Relaxed surfaces of LiAlS2 (R-3m)

Miller indices refer to the conventional cell with roughly a = 3.5 Å, c = 17.8 Å. A slab's termination, or an adsorbate's site, needn't be the most stable one. Unless it was free, the lattice is the bulk crystal's, which may come from another functional.

A (10-14) slab (6 Al, 6 Li and 12 S atoms), relaxed in r2SCAN+rVV10:
24
Lattice="3.4822 0 0 0 7.2139 0 0 0 26.7486" pbc="T T F"
S 0 4.137 6.921
Li 1.741 2.204 7.131
S 0 0.136 7.166
Al 1.741 5.657 7.351
Li 0 3.826 9.498
Al 0 0.245 9.592
S 1.741 1.909 9.672
S 1.741 5.76 9.653
S 0 0.271 12.028
Al 1.741 1.939 12.127
S 0 3.604 12.197
Li 1.741 5.523 12.176
Li 0 0.01 14.573
S 1.741 1.929 14.552
Al 0 3.594 14.621
S 1.741 5.262 14.72
S 0 3.624 17.077
S 0 6.987 17.096
Al 1.741 5.288 17.156
Li 1.741 1.707 17.251
Al 0 7.09 19.398
Li 0 3.329 19.618
S 1.741 5.397 19.583
S 1.741 1.396 19.828

A (10-17) slab (14 Al, 14 Li and 28 S atoms), relaxed in r2SCAN+rVV10:
56
Lattice="6.9643 0 0 -1.7411 9.2404 0 0 0 27.7427" pbc="T T F"
Li 5.224 8.78 7.269
S 0.001 7.238 7.634
S 3.485 7.238 7.633
S 0.004 4.099 8.275
S 3.481 4.11 8.281
Al 1.74 5.687 8.279
Al 5.227 5.7 8.29
Li 1.784 2.405 9.05
Li 5.183 2.401 9.049
S 0 0.459 9.507
S 3.484 0.451 9.553
Al 0.017 8.068 9.916
Al 3.468 8.066 9.915
S 1.741 6.438 10.458
S 5.225 6.451 10.47
Li -0.004 4.546 10.848
Li 3.488 4.563 10.869
S 1.737 2.768 11.526
S 5.228 2.768 11.525
Al 0.001 1.134 11.916
Al 3.482 1.115 11.872
S -0.01 8.745 12.26
S 3.493 8.744 12.261
Li 1.742 6.886 12.954
Li 5.224 6.889 12.951
S 0.001 5.046 13.511
S 3.481 5.051 13.525
Al 1.746 3.417 13.871
Al 5.219 3.417 13.871
S -0.001 1.788 14.232
S 3.483 1.783 14.218
Li 0 9.185 14.792
Li 3.482 9.188 14.789
S 1.73 7.331 15.482
S 5.233 7.33 15.483
Al -0.001 5.701 15.827
Al 3.482 5.719 15.871
S 1.736 4.066 16.217
S 5.228 4.066 16.216
Li 0.004 2.288 16.895
Li 3.476 2.271 16.874
S 1.739 0.383 17.273
S 5.223 0.396 17.285
Al 1.756 8.009 17.828
Al 5.206 8.007 17.827
S 0 6.375 18.236
S 3.481 6.383 18.19
Li 1.781 4.434 18.694
Li 5.181 4.429 18.693
Al 1.737 1.134 19.453
Al 5.224 1.147 19.464
S -0.004 2.735 19.468
S 3.483 2.724 19.462
S 1.738 8.837 20.11
S 5.222 8.836 20.108
Li -0.001 7.295 20.473
